Relaxed surfaces of La2SnO5 (Pnma)

Miller indices refer to the conventional cell with roughly a = 11.1 Å, b = 4.0 Å, c = 11.6 Å. A slab's termination, or an adsorbate's site, needn't be the most stable one. Unless it was free, the lattice is the bulk crystal's, which may come from another functional.

A (110) slab (24 La, 60 O and 12 Sn atoms), relaxed in r2SCAN:
96
Lattice="11.7974 0 0 0 11.8694 0 0 0 26.92" pbc="T T F"
O 1.212 4.344 8.048
O 7.731 4.383 8.022
O 5.402 2.079 8.435
La 3.205 3.151 8.367
La 11.159 2.889 8.481
O 9.003 1.695 8.633
Sn 7.266 2.626 8.648
O 2.835 7.72 8.64
O 1.412 1.634 8.828
O 6.366 7.395 8.81
O 10.461 7.484 8.881
La 0.747 6.334 9.211
Sn 4.529 6.902 9.202
La 8.525 6.096 9.301
O 3.974 5.072 9.62
O 10.611 4.725 9.747
O 9.526 10.587 9.972
O 4.744 10.788 10.071
La 2.699 9.708 10.186
Sn 10.368 8.882 10.347
La 6.696 9.486 10.374
O 0.569 8.596 10.522
O 3.235 2.52 10.604
O 11.262 2.008 10.713
O 7.186 2.397 10.664
O 8.557 8.006 10.782
Sn 1.432 1.596 10.865
O 4.532 8.005 10.87
La 9.146 0.729 11.038
La 5.12 0.988 11.091
O 1.192 5.699 11.491
O 2.05 11.725 11.494
O 7.937 5.392 11.615
O 7.072 11.476 11.681
La 3.318 4.537 12.024
La 11.011 4.182 12.081
Sn 7.299 3.675 12.3
O 1.378 2.849 12.526
O 5.365 3.282 12.477
O 10.458 8.89 12.463
O 2.74 9.1 12.484
O 9.054 2.758 12.584
O 6.429 8.677 12.657
La 0.774 7.627 12.928
Sn 4.5 8.212 12.921
La 8.521 7.315 13.078
O 9.8 0.14 13.396
O 4.722 0.469 13.437
O 10.621 6.13 13.483
O 3.901 6.459 13.524
La 2.623 11.154 13.842
Sn 10.398 10.257 13.999
La 6.673 10.842 13.992
O 3.155 3.841 14.336
O 0.53 9.792 14.263
O 11.263 3.318 14.443
O 7.277 3.751 14.394
O 8.639 9.369 14.436
O 4.559 9.579 14.457
Sn 1.4 2.924 14.62
La 5.112 2.418 14.839
La 9.216 2.062 14.896
O 1.173 6.993 15.239
O 2.039 1.208 15.305
O 7.091 0.901 15.429
O 7.949 6.744 15.426
La 11.019 5.612 15.829
La 3.248 5.871 15.882
Sn 7.33 5.004 16.055
O 2.658 10.463 16.138
O 10.431 10.464 16.05
O 5.363 4.592 16.207
O 9.134 4.08 16.316
O 1.287 4.203 16.256
O 6.468 9.873 16.398
La 0.797 8.983 16.546
Sn 4.469 9.587 16.573
La 8.598 8.761 16.734
O 10.642 7.681 16.849
O 3.628 7.882 16.948
O 4.713 1.874 17.173
O 9.873 1.527 17.3
La 2.627 0.504 17.619
La 6.646 0.266 17.709
Sn 10.428 11.567 17.718
O 4.563 10.985 18.039
O 7.311 4.965 18.092
O 0.467 11.074 18.111
Sn 1.367 3.974 18.272
O 3.105 4.904 18.287
O 8.734 10.749 18.28
La 5.26 3.71 18.439
O 11.301 4.521 18.485
La 9.104 3.448 18.553
O 1.832 2.217 18.898
O 7.111 2.256 18.872

A (010) slab (24 La, 60 O and 12 Sn atoms), relaxed in r2SCAN:
96
Lattice="11.1848 0 0 0 11.7974 0 0 0 27.5586" pbc="T T F"
O 8.918 11.326 7.603
O 8.189 3.066 7.767
O 11.022 2.209 7.943
O 8.394 7.273 7.9
La 9.954 9.076 7.936
Sn 9.263 1.408 7.998
La 9.632 5.199 8.004
O 11.159 7.061 8.024
O 2.425 0.484 9.69
O 2.84 8.705 9.678
La 1.19 2.621 9.782
La 6.804 3.137 9.826
O 2.698 4.514 9.822
O 10.949 4.717 9.808
O 8.001 5.349 9.784
La 1.475 6.623 9.764
Sn 7.637 7.35 9.779
O 8.681 9.131 9.831
O 0.1 9.908 9.785
O 8.569 1.261 9.888
O 5.972 8.311 9.983
Sn 1.971 10.424 9.983
La 7.039 10.956 10.008
O 5.746 1.113 10.095
O 5.362 3.837 11.721
Sn 3.502 4.472 11.696
O 0.138 7.086 11.73
O 8.353 7.255 11.745
La 4.399 8.517 11.695
La 4.149 0.8 11.786
O 11.007 1.998 11.779
O 2.592 2.663 11.823
O 8.174 3.134 11.77
La 9.694 5.123 11.807
O 3.13 6.444 11.757
La 10.048 9.181 11.84
O 8.612 11.248 11.848
Sn 9.158 1.377 11.863
O 2.657 10.471 11.873
O 5.672 10.628 11.888
O 2.927 4.534 13.731
O 11.092 4.705 13.737
O 8.084 5.365 13.718
La 1.487 6.661 13.708
Sn 7.631 7.299 13.698
O 5.769 7.88 13.724
O 2.491 0.534 13.841
O 5.5 1.194 13.822
O 8.519 1.365 13.828
La 1.147 2.597 13.787
La 6.74 3.301 13.772
O 2.986 8.634 13.79
O 8.578 9.063 13.768
O 0.177 9.816 13.835
Sn 2.039 10.397 13.86
La 7.079 11.035 13.85
O 8.185 3.236 15.735
Sn 3.565 4.522 15.695
O 3.02 6.448 15.711
O 0.08 7.068 15.671
O 8.249 7.225 15.686
La 4.456 8.516 15.719
La 4.101 0.775 15.752
O 10.954 2.062 15.838
O 2.582 2.765 15.788
O 5.414 3.9 15.779
La 9.742 5.099 15.773
O 2.76 10.442 15.814
O 5.73 10.61 15.828
O 8.723 11.252 15.802
Sn 9.094 1.427 15.863
La 9.992 9.179 15.864
O 0.154 4.786 17.464
La 1.447 6.74 17.55
Sn 7.563 7.272 17.575
O 0.379 9.385 17.575
O 8.291 1.385 17.737
La 1.212 2.762 17.732
O 2.977 4.637 17.67
O 3.089 8.565 17.727
O 2.408 0.55 17.774
O 5.357 1.182 17.751
La 6.782 3.278 17.777
O 5.692 7.788 17.774
Sn 2.044 10.346 17.779
La 7.068 11.073 17.794
O 8.017 5.415 17.869
O 8.433 8.991 17.881
O 5.567 10.635 19.535
La 4.04 0.7 19.554
O 5.43 3.69 19.616
Sn 3.67 4.491 19.56
La 4.362 8.62 19.622
O 2.802 10.423 19.659
O 2.597 2.833 19.791
O 3.326 6.37 19.955
